Relaxed structures from a DFT study of an O vacancy near the interface of amorphous HfO2 on amorphous InGaZnO4

They can include metastable forms and reference structures, such as a clean host or a free molecule. Learned potentials proposed many of the starting structures, and made any amorphous part.

A periodic cell (Ga20Hf40In20O159Zn20, charge +2), relaxed in r2SCAN:
259
Lattice="11 0 0 0 11 0 0 0 26.3517" pbc="T T T"
In 1.869 9.214 0.196
O 5.163 0.025 0.394
O 4.446 5.759 0.438
O 3.704 8.311 0.638
Ga 0.888 4.245 0.729
In 9.518 2.074 0.891
O 10.362 5.481 0.875
Zn 5.225 1.943 1.045
O 0.411 7.8 1.047
O 7.152 9.486 1.356
O 7.261 5.477 1.801
In 9.841 9.495 1.82
O 0.88 10.172 1.816
In 1.921 0.974 1.903
Zn 7.112 7.536 1.888
In 4.912 9.62 1.919
Zn 7.293 0.469 1.995
O 0.764 2.753 1.988
O 1.897 5.285 1.966
O 3.679 2.106 2.223
In 3.723 6.559 2.232
O 6.725 2.378 2.281
Ga 9.081 5.421 2.291
O 8.978 7.502 2.298
O 9.26 0.523 2.495
Ga 0.756 6.694 2.491
O 9.255 3.532 2.682
O 5.412 7.739 2.815
Zn 2.993 3.746 2.901
Zn 6.227 4.139 2.925
O 3.26 10.425 2.905
O 2.09 7.776 3.103
O 4.549 4.849 3.448
O 5.915 10.932 3.403
O 10.517 5.846 3.617
Ga 1.656 9.556 3.595
Zn 4.237 0.934 3.779
In 0.167 3.745 3.813
Zn 8.111 2.429 3.901
O 10.48 9.242 3.918
O 1.238 0.596 4.074
In 9.232 7.594 4.545
In 10.224 0.322 4.594
O 2.047 3.99 4.586
O 7.745 6.024 4.551
In 5.843 7.23 4.826
O 3.728 6.811 4.947
O 7.384 8.692 4.874
Ga 6.89 10.413 4.85
O 6.738 3.32 4.995
O 8.208 0.737 5.18
O 10.24 2.578 5.216
O 3.744 1.729 5.432
O 2.109 9.409 5.439
In 3.694 4.804 5.563
Ga 7.308 4.827 5.89
In 2.029 0.599 6.103
Zn 5.417 2.185 6.115
Ga 3.052 7.995 6.138
O 6.014 0.103 6.318
O 5.69 5.623 6.323
O 9.983 7.505 6.489
O 10.988 10.717 6.491
O 4.837 8.469 6.677
Zn 0.451 8.784 6.815
Ga 10.664 3.039 6.963
Ga 7.768 0.997 7.094
O 0.117 4.755 7.422
O 8.38 4.883 7.385
O 1.885 7.42 7.414
Ga 4.915 10.142 7.467
O 1.021 1.898 7.618
O 3.329 4.482 7.577
Ga 9.806 6.083 7.601
O 6.5 2.276 7.685
O 3.169 10.687 7.697
O 9.213 2.163 7.774
Zn 5.582 6.954 7.759
O 8.484 10.57 8.01
Zn 1.782 5.593 8.106
In 10.415 0.374 8.447
O 7.223 7.271 8.7
O 0.623 9.531 8.833
In 7.817 3.48 8.935
O 5.788 10.427 9.026
Zn 2.047 2.258 9.175
Ga 4.223 4.522 9.279
O 4.52 6.435 9.261
O 10.281 6.677 9.332
In 7.582 9.2 9.262
Ga 2.407 9.989 9.268
Zn 5.508 1.38 9.455
O 3.957 2.661 9.556
O 6.113 4.479 10.013
O 3.678 8.899 10.003
O 2.411 5.385 10.103
Ga 10.915 8.339 10.08
O 2.175 0.461 10.289
O 7.18 1.967 10.27
O 10.094 0.924 10.404
Ga 3.163 7.137 10.542
O 9.047 3.978 10.577
In 6.335 6.601 10.57
O 9.289 9.038 10.598
Ga 9.643 5.705 10.786
O 1.355 2.74 10.952
O 1.415 7.914 11.072
O 6.504 8.781 11.097
Ga 4.925 9.827 11.141
O 5.079 0.654 11.324
In 8.31 0.658 11.361
Zn 0.656 0.631 11.556
In 3.409 1.829 11.588
Ga 1.711 4.4 11.633
O 8.187 6.434 11.628
Zn 6.735 3.337 11.703
O 0.016 5.223 11.904
O 4.545 6.749 11.877
O 3.505 3.917 12.13
In 9.854 3.239 12.442
In 8.574 8.451 12.547
O 0.301 9.972 12.564
O 4.219 9.401 12.81
O 7.915 2.176 12.883
Ga 4.451 5.235 12.89
Ga 1.061 8.344 12.96
O 8.091 10.511 13.027
O 6.175 4.533 13.141
O 10.772 1.573 13.198
O 2.654 1.018 13.34
O 10.394 7.495 13.335
O 2.02 6.716 13.454
Zn 5.519 8.259 13.523
O 1.194 3.93 13.587
Zn 7.751 5.795 13.679
O 7.22 7.635 13.858
Zn 10.243 10.73 13.925
O 9.396 4.616 13.972
Hf 0.229 5.738 14.11
Zn 3.262 10.321 14.168
Hf 1.43 2.135 14.454
Hf 7.408 0.995 14.62
O 4.25 5.538 14.718
O 1.819 8.865 14.763
O 5.645 2.276 15.072
Hf 2.975 7.147 15.277
Hf 5.663 4.258 15.396
O 4.698 8.236 15.353
O 8.957 10.913 15.382
O 0.651 0.335 15.522
O 7.342 5.211 15.626
O 8.427 2.39 15.705
O 6.076 10.844 15.724
O 2.875 2.641 15.842
O 1.636 5.671 15.84
O 0.101 2.829 15.929
O 10.192 6.06 15.889
O 3.321 10.747 16.072
Hf 9.166 4.317 16.167
Hf 9.992 1.196 16.543
Hf 4.5 1.278 16.51
Hf 1.266 9.751 16.711
Hf 5.826 9.069 16.791
O 7.487 8.015 17.028
O 2.352 7.871 17.147
O 10.742 8.289 17.235
O 5.406 4.341 17.346
Hf 0.562 6.437 17.436
Hf 1.74 3.387 17.456
O 10.859 4.386 17.643
O 10.435 10.642 17.831
O 8.293 4.712 17.942
O 5.043 7.436 17.92
O 5.834 1.507 18.028
Hf 6.707 6.151 18.183
Hf 8.973 8.767 18.225
O 9.304 2.051 18.275
O 3.445 2.307 18.257
O 2.203 10.275 18.358
O 5.044 9.954 18.507
O 7.892 10.431 18.531
O 0.988 2.014 18.645
O 2.07 5.179 18.553
Hf 3.495 8.512 18.985
Hf 5.198 3.248 19.139
Hf 9.794 3.829 19.279
O 10.502 6.157 19.351
O 8.034 7.236 19.367
Hf 9.681 0.513 19.584
Hf 2.527 0.871 19.645
Hf 6.28 0.292 19.71
O 5.763 5.335 19.712
O 1.584 7.802 19.691
O 6.79 2.529 20.191
O 9.691 9.157 20.177
O 4.526 1.255 20.356
Hf 1.342 5.785 20.364
O 8.53 4.745 20.506
O 0.498 0.22 20.577
O 4.221 7.601 20.641
O 2.975 9.933 20.62
O 0.388 4.055 20.718
O 9.635 2.283 20.8
O 4.111 3.811 20.761
O 8.099 0.333 20.868
Hf 9.198 6.564 20.979
Hf 0.848 9.182 21.072
O 2.244 1.985 21.378
O 6.126 9.812 21.382
Hf 4.649 5.684 21.541
Hf 7.609 3.427 21.795
O 0.101 6.978 21.777
Hf 0.363 2.248 21.869
O 2.527 5.915 21.96
Hf 8.251 9.714 21.981
O 7.997 7.739 22.201
Hf 4.258 9.191 22.18
Hf 4.099 2.3 22.278
O 6.482 5.112 22.26
O 10.344 9.538 22.529
O 2.106 8.639 22.582
O 4.106 0.175 22.783
O 6.116 2.449 22.899
O 8.872 5.362 22.877
O 5.14 7.301 23.044
O 4.077 4.236 23.187
O 0.528 0.779 23.444
O 8.639 2.715 23.444
Hf 1.505 6.922 23.415
O 0.368 3.356 23.538
Hf 7.145 6.507 23.613
O 8.436 10.358 23.923
O 3.201 2.024 24.231
Hf 9.662 4.31 24.429
Hf 10.433 10.278 24.407
O 6.156 0.29 24.51
O 3.935 9.213 24.461
O 0.065 5.966 24.592
Hf 7.067 2.117 24.712
O 2.972 6.315 24.659
Hf 4.12 0.193 24.812
O 5.8 5.571 24.857
O 0.607 8.576 24.896
Hf 1.183 1.969 24.986
Hf 3.977 4.322 25.136
O 6.539 8.187 25.148
O 8.479 6.229 25.273
Hf 4.603 7.368 25.256
O 5.444 2.936 25.732
Hf 7.261 9.994 25.682
O 8.177 3.586 25.772
O 10.777 0.687 25.914
Hf 10.168 7.162 25.916
O 10.736 3.226 25.95
O 2.25 3.633 25.986
O 2.388 0.317 26.078
O 9.303 9.161 26.053
O 7.912 0.94 26.344
Zn 6.938 4.998 26.324

A periodic cell (Ga20Hf40In20O159Zn20, charge +2), relaxed in r2SCAN:
259
Lattice="11 0 0 0 11 0 0 0 26.3517" pbc="T T T"
Zn 6.908 5.05 0.027
In 1.782 9.297 0.225
O 5.072 0.085 0.389
O 3.579 8.397 0.637
Ga 0.955 4.315 0.703
O 5.262 6.569 0.773
In 9.397 2.124 0.868
O 10.42 5.527 0.883
Zn 5.244 1.968 1.055
O 0.296 7.899 1.097
O 7.059 9.479 1.277
O 2.059 5.473 1.797
Zn 6.891 7.394 1.782
In 9.785 9.479 1.833
O 0.834 10.275 1.831
In 1.95 1.039 1.932
O 7.34 5.324 1.888
In 4.877 9.667 1.908
Zn 7.272 0.423 1.977
O 1.009 2.941 2.056
O 3.731 2.152 2.25
O 6.802 2.365 2.241
Ga 9.126 5.443 2.294
O 8.819 7.516 2.288
In 3.817 6.712 2.404
O 9.226 0.519 2.482
Ga 0.806 6.732 2.45
O 9.346 3.504 2.676
Zn 2.957 3.816 2.844
O 3.236 10.492 2.918
Zn 6.236 4.1 2.974
O 5.417 7.964 3.046
O 2.072 7.849 3.128
O 4.555 4.867 3.405
O 5.914 10.97 3.411
O 10.552 5.886 3.579
Ga 1.626 9.62 3.6
Zn 4.249 0.98 3.798
Zn 8.134 2.432 3.879
In 0.176 3.77 3.855
O 10.47 9.263 3.915
O 1.211 0.65 4.096
In 9.22 7.62 4.531
In 10.202 0.331 4.604
O 2.054 4.125 4.556
O 7.749 6.069 4.63
O 3.751 6.817 4.938
In 5.904 7.309 4.945
Ga 6.883 10.442 4.853
O 6.743 3.335 4.979
O 7.451 8.76 5.031
O 8.199 0.772 5.192
O 10.238 2.602 5.244
O 3.722 1.784 5.444
O 2.109 9.445 5.442
In 3.72 4.811 5.559
Ga 7.304 4.83 5.912
In 2.02 0.618 6.116
Zn 5.406 2.199 6.128
Ga 3.039 8.006 6.104
O 5.99 0.13 6.321
O 5.682 5.617 6.356
O 10 7.499 6.477
O 10.975 10.723 6.499
O 4.822 8.471 6.698
Zn 0.445 8.789 6.815
Ga 10.653 3.05 6.992
Ga 7.762 1.012 7.102
O 0.118 4.762 7.441
O 8.383 4.883 7.404
O 1.891 7.431 7.399
Ga 4.906 10.155 7.469
O 1.012 1.903 7.634
O 3.334 4.491 7.581
Ga 9.806 6.092 7.6
O 6.497 2.296 7.687
O 3.164 10.707 7.708
O 9.207 2.168 7.797
Zn 5.549 6.951 7.792
O 8.466 10.586 8.03
Zn 1.79 5.605 8.092
In 10.405 0.373 8.454
O 7.204 7.27 8.711
O 0.616 9.529 8.84
In 7.81 3.487 8.948
O 5.772 10.428 9.036
Zn 2.038 2.254 9.19
Ga 4.212 4.518 9.288
O 4.508 6.43 9.293
O 10.266 6.684 9.34
In 7.569 9.199 9.263
Ga 2.4 9.989 9.268
Zn 5.502 1.382 9.464
O 3.948 2.659 9.565
O 6.104 4.477 10.031
O 3.665 8.895 10.008
O 2.399 5.385 10.113
Ga 10.904 8.341 10.087
O 2.171 0.455 10.3
O 7.175 1.964 10.273
O 10.093 0.922 10.415
O 9.035 3.979 10.594
In 6.33 6.599 10.585
Ga 3.149 7.136 10.559
O 9.277 9.042 10.604
Ga 9.637 5.706 10.792
O 1.346 2.736 10.966
O 1.401 7.907 11.085
O 6.494 8.78 11.104
Ga 4.915 9.829 11.138
O 5.076 0.654 11.335
In 8.305 0.654 11.361
Zn 0.652 0.619 11.566
In 3.402 1.825 11.596
Ga 1.701 4.398 11.638
O 8.183 6.435 11.64
Zn 6.737 3.336 11.71
O 0.006 5.22 11.915
O 4.539 6.751 11.899
O 3.497 3.912 12.14
In 9.85 3.234 12.448
In 8.563 8.449 12.552
O 0.289 9.961 12.573
O 4.202 9.397 12.804
O 7.908 2.17 12.888
Ga 4.447 5.227 12.895
Ga 1.047 8.332 12.97
O 8.087 10.509 13.03
O 10.757 1.562 13.205
O 6.176 4.534 13.152
O 2.637 1.007 13.341
O 10.381 7.485 13.353
O 2.01 6.701 13.465
Zn 5.499 8.243 13.506
O 1.178 3.92 13.594
Zn 7.755 5.801 13.699
O 7.207 7.637 13.867
Zn 10.225 10.721 13.927
O 9.386 4.607 13.986
Hf 0.22 5.727 14.122
Zn 3.251 10.308 14.165
Hf 1.414 2.123 14.456
Hf 7.4 0.982 14.619
O 4.246 5.519 14.725
O 1.807 8.846 14.772
O 5.638 2.262 15.061
Hf 2.971 7.125 15.282
O 4.687 8.223 15.344
Hf 5.672 4.244 15.38
O 8.945 10.899 15.39
O 0.639 0.323 15.527
O 8.415 2.377 15.714
O 7.343 5.213 15.655
O 6.065 10.825 15.714
O 2.864 2.63 15.834
O 0.085 2.818 15.934
O 1.635 5.647 15.855
O 10.192 6.042 15.907
O 3.306 10.736 16.066
Hf 9.172 4.296 16.178
Hf 9.982 1.179 16.549
Hf 4.49 1.26 16.496
Hf 1.254 9.731 16.704
Hf 5.828 9.044 16.778
O 7.491 7.987 17.027
O 2.349 7.849 17.152
O 10.742 8.266 17.246
O 5.398 4.326 17.326
Hf 1.744 3.375 17.454
Hf 0.568 6.416 17.456
O 10.861 4.368 17.658
O 10.431 10.62 17.833
O 5.045 7.414 17.902
O 5.841 1.481 18.009
O 8.298 4.679 17.959
Hf 6.73 6.135 18.148
O 3.447 2.274 18.234
Hf 8.974 8.737 18.233
O 9.303 2.029 18.289
O 2.201 10.244 18.349
O 5.041 9.928 18.491
O 7.886 10.399 18.521
O 0.987 1.991 18.633
O 2.067 5.163 18.568
Hf 3.491 8.492 18.968
Hf 5.216 3.232 19.097
Hf 9.8 3.806 19.294
O 10.508 6.131 19.38
O 8.045 7.202 19.367
Hf 9.686 0.485 19.59
Hf 2.509 0.84 19.621
Hf 6.285 0.261 19.686
O 5.794 5.318 19.686
O 1.578 7.775 19.699
O 6.78 2.502 20.194
O 9.683 9.126 20.187
O 4.516 1.205 20.326
Hf 1.345 5.766 20.389
O 8.543 4.721 20.532
O 0.501 0.185 20.571
O 4.219 7.579 20.615
O 2.961 9.899 20.623
O 4.09 3.792 20.664
O 0.395 4.032 20.734
O 9.643 2.251 20.812
O 8.093 0.305 20.856
Hf 9.202 6.542 21.009
Hf 0.859 9.149 21.093
O 2.233 1.961 21.352
O 6.119 9.789 21.374
Hf 4.662 5.673 21.47
Hf 7.595 3.407 21.798
O 0.116 6.952 21.821
Hf 0.363 2.23 21.882
O 2.535 5.912 21.988
Hf 8.246 9.685 21.973
Hf 4.109 2.232 22.182
O 7.98 7.707 22.218
Hf 4.264 9.166 22.18
O 6.459 5.084 22.256
O 10.345 9.521 22.527
O 2.119 8.604 22.61
O 4.076 0.163 22.768
O 6.095 2.435 22.894
O 8.849 5.355 22.907
O 4.036 4.194 23.015
O 5.111 7.252 23.012
O 0.554 0.771 23.446
O 8.62 2.713 23.454
Hf 1.548 6.89 23.463
O 0.335 3.348 23.553
Hf 7.084 6.492 23.625
O 8.438 10.394 23.884
O 3.238 2.089 24.193
Hf 9.645 4.306 24.446
Hf 10.42 10.285 24.396
O 6.133 0.283 24.497
O 3.976 9.229 24.454
O 0.063 5.968 24.608
Hf 7.051 2.106 24.712
Hf 4.105 0.213 24.811
O 3.029 6.238 24.797
Hf 3.957 4.186 24.9
O 5.683 5.502 24.899
O 0.596 8.576 24.908
Hf 1.153 1.976 25.011
O 6.567 8.191 24.981
O 8.445 6.22 25.303
Hf 4.625 7.427 25.329
Hf 7.26 9.973 25.636
O 5.427 2.933 25.715
O 8.161 3.583 25.791
O 10.717 0.717 25.884
O 2.264 3.65 25.928
Hf 10.139 7.177 25.917
O 2.345 0.389 26.045
O 10.748 3.243 26.014
O 9.275 9.172 26.018
O 7.876 0.924 26.306

A periodic cell (Ga20Hf40In20O159Zn20, charge +2), relaxed in HSE06:
259
Lattice="11 0 0 0 11 0 0 0 26.3517" pbc="T T T"
In 1.864 9.218 0.202
O 5.143 0.042 0.399
O 4.433 5.781 0.428
O 3.699 8.33 0.622
Ga 0.896 4.237 0.731
In 9.52 2.055 0.881
O 10.377 5.489 0.87
O 0.402 7.81 1.05
Zn 5.219 1.949 1.054
O 7.117 9.476 1.331
O 7.277 5.471 1.803
In 9.861 9.485 1.826
O 0.888 10.172 1.819
In 1.927 0.966 1.913
Zn 7.117 7.536 1.897
In 4.912 9.62 1.906
Zn 7.293 0.459 1.99
O 0.801 2.757 1.999
O 1.903 5.29 1.953
O 3.672 2.097 2.234
In 3.723 6.563 2.221
O 6.717 2.371 2.302
Ga 9.095 5.406 2.277
O 8.981 7.509 2.307
O 9.263 0.503 2.481
Ga 0.754 6.686 2.477
O 9.271 3.516 2.665
O 5.405 7.737 2.806
Zn 2.989 3.746 2.9
Zn 6.232 4.146 2.94
O 3.264 10.414 2.895
O 2.089 7.767 3.085
O 4.541 4.858 3.441
O 5.922 10.913 3.399
O 10.518 5.828 3.598
Ga 1.67 9.547 3.587
Zn 4.241 0.917 3.776
In 0.172 3.738 3.81
Zn 8.115 2.426 3.9
O 10.468 9.234 3.918
O 1.237 0.577 4.077
In 9.221 7.588 4.54
In 10.232 0.302 4.594
O 2.046 4.001 4.585
O 7.74 6.027 4.558
In 5.841 7.231 4.813
Ga 6.897 10.406 4.846
O 3.735 6.831 4.941
O 7.376 8.684 4.864
O 6.749 3.325 5.001
O 8.222 0.72 5.177
O 10.255 2.569 5.206
O 3.753 1.68 5.444
O 2.107 9.4 5.428
In 3.675 4.842 5.548
Ga 7.3 4.836 5.897
In 2.03 0.576 6.1
Zn 5.427 2.175 6.114
Ga 3.058 8.005 6.137
O 6.031 0.092 6.315
O 5.685 5.639 6.304
O 9.983 7.469 6.471
O 10.988 10.701 6.488
O 4.834 8.473 6.674
Zn 0.445 8.76 6.803
Ga 10.67 3.013 6.957
Ga 7.774 0.981 7.095
O 0.113 4.729 7.419
O 8.367 4.875 7.395
O 1.885 7.401 7.386
Ga 4.919 10.142 7.459
O 1.024 1.874 7.607
O 3.347 4.491 7.555
Ga 9.808 6.057 7.594
O 6.515 2.259 7.686
O 3.165 10.658 7.688
O 9.219 2.149 7.771
Zn 5.571 6.957 7.757
O 8.482 10.558 8.016
Zn 1.786 5.578 8.094
In 10.411 0.347 8.434
O 7.197 7.288 8.709
O 0.622 9.508 8.828
In 7.818 3.46 8.938
O 5.788 10.421 9.014
Zn 2.055 2.234 9.166
Ga 4.227 4.521 9.266
O 4.512 6.428 9.26
O 10.263 6.649 9.33
In 7.573 9.201 9.271
Ga 2.403 9.978 9.264
Zn 5.511 1.371 9.467
O 3.958 2.669 9.55
O 6.118 4.484 9.999
O 3.662 8.894 10.021
O 2.407 5.378 10.098
Ga 10.909 8.311 10.064
O 2.171 0.453 10.273
O 7.18 1.961 10.282
O 10.092 0.885 10.384
Ga 3.159 7.125 10.543
O 9.017 3.963 10.609
In 6.324 6.606 10.561
O 9.287 9.005 10.586
Ga 9.623 5.69 10.79
O 1.37 2.729 10.945
O 1.403 7.897 11.064
O 6.495 8.784 11.092
Ga 4.913 9.819 11.151
O 5.043 0.645 11.31
In 8.333 0.692 11.375
Zn 0.654 0.629 11.545
In 3.397 1.835 11.578
Ga 1.703 4.39 11.621
O 8.169 6.43 11.619
Zn 6.759 3.366 11.698
O 0.005 5.206 11.899
O 4.541 6.732 11.864
O 3.489 3.914 12.142
In 9.85 3.258 12.48
In 8.575 8.454 12.527
O 0.315 9.976 12.57
O 4.233 9.405 12.827
O 7.92 2.185 12.895
Ga 4.444 5.231 12.889
Ga 1.049 8.341 12.949
O 8.117 10.52 13.012
O 10.772 1.586 13.19
O 6.165 4.537 13.151
O 2.651 1.034 13.333
O 10.387 7.495 13.321
O 2.01 6.73 13.457
O 1.177 3.935 13.589
Zn 5.537 8.286 13.556
Zn 7.739 5.811 13.687
O 7.242 7.658 13.849
Zn 10.246 10.741 13.922
O 9.393 4.633 13.983
Hf 0.229 5.747 14.109
Zn 3.245 10.333 14.161
Hf 1.429 2.14 14.454
Hf 7.411 1.006 14.632
O 4.247 5.547 14.714
O 1.815 8.869 14.769
O 5.65 2.288 15.096
Hf 2.972 7.162 15.275
Hf 5.656 4.27 15.405
O 4.705 8.234 15.373
O 8.953 10.93 15.383
O 0.644 0.337 15.521
O 7.338 5.211 15.627
O 8.438 2.4 15.708
O 6.074 10.852 15.729
O 2.872 2.643 15.845
O 1.634 5.694 15.834
O 0.115 2.824 15.939
O 10.196 6.063 15.889
O 3.315 10.76 16.071
Hf 9.158 4.331 16.171
Hf 9.995 1.201 16.545
Hf 4.499 1.28 16.519
Hf 1.274 9.754 16.712
Hf 5.828 9.076 16.808
O 7.487 8.023 17.048
O 2.356 7.879 17.15
O 10.746 8.291 17.246
O 5.412 4.358 17.356
Hf 0.562 6.436 17.434
Hf 1.736 3.384 17.458
O 10.856 4.388 17.64
O 10.431 10.645 17.829
O 8.296 4.724 17.947
O 5.053 7.452 17.939
O 5.83 1.515 18.038
Hf 6.708 6.159 18.207
Hf 8.978 8.774 18.233
O 9.313 2.053 18.277
O 3.446 2.313 18.255
O 2.206 10.275 18.363
O 2.057 5.183 18.548
O 5.04 9.966 18.509
O 7.892 10.434 18.542
O 0.997 2.017 18.652
Hf 3.493 8.52 18.995
Hf 5.197 3.252 19.145
Hf 9.799 3.828 19.281
O 10.505 6.152 19.358
O 8.049 7.242 19.38
Hf 9.682 0.513 19.587
Hf 2.529 0.873 19.649
Hf 6.282 0.3 19.718
O 5.761 5.338 19.724
O 1.588 7.803 19.698
O 6.781 2.53 20.205
O 9.697 9.184 20.178
O 4.522 1.261 20.356
Hf 1.337 5.789 20.363
O 8.536 4.738 20.512
O 0.504 0.225 20.581
O 2.973 9.935 20.624
O 0.386 4.057 20.722
O 4.217 7.607 20.651
O 9.649 2.277 20.793
O 4.117 3.814 20.769
O 8.102 0.338 20.871
Hf 9.201 6.553 20.988
Hf 0.849 9.187 21.074
O 2.247 1.988 21.379
O 6.134 9.816 21.38
Hf 4.644 5.687 21.553
Hf 7.594 3.443 21.804
O 0.105 6.979 21.774
Hf 0.367 2.246 21.866
O 2.522 5.914 21.959
Hf 8.256 9.716 21.976
O 8.011 7.74 22.203
Hf 4.263 9.196 22.18
Hf 4.099 2.301 22.281
O 6.479 5.124 22.268
O 10.348 9.54 22.53
O 2.104 8.64 22.582
O 4.118 0.179 22.785
O 6.111 2.459 22.911
O 8.864 5.364 22.883
O 5.144 7.304 23.043
O 4.075 4.237 23.194
O 0.523 0.783 23.446
O 8.623 2.729 23.443
Hf 1.508 6.925 23.41
O 0.356 3.347 23.544
Hf 7.146 6.52 23.617
O 8.442 10.351 23.921
O 3.195 2.012 24.23
Hf 9.664 4.309 24.429
O 3.949 9.219 24.444
Hf 10.436 10.282 24.406
O 6.158 0.299 24.523
O 0.065 5.973 24.585
Hf 7.058 2.13 24.718
O 2.977 6.326 24.651
Hf 4.119 0.194 24.815
O 5.804 5.587 24.864
O 0.609 8.583 24.906
Hf 1.184 1.972 24.985
Hf 3.978 4.343 25.14
O 6.545 8.192 25.128
Hf 4.605 7.383 25.247
O 8.488 6.233 25.274
O 5.442 2.956 25.743
Hf 7.269 9.996 25.673
O 8.182 3.585 25.767
O 10.772 0.692 25.908
Hf 10.174 7.168 25.912
O 10.735 3.223 25.964
O 2.249 3.638 25.974
O 2.378 0.308 26.075
O 9.307 9.166 26.062
O 7.909 0.944 26.343
Zn 6.955 5.001 26.32
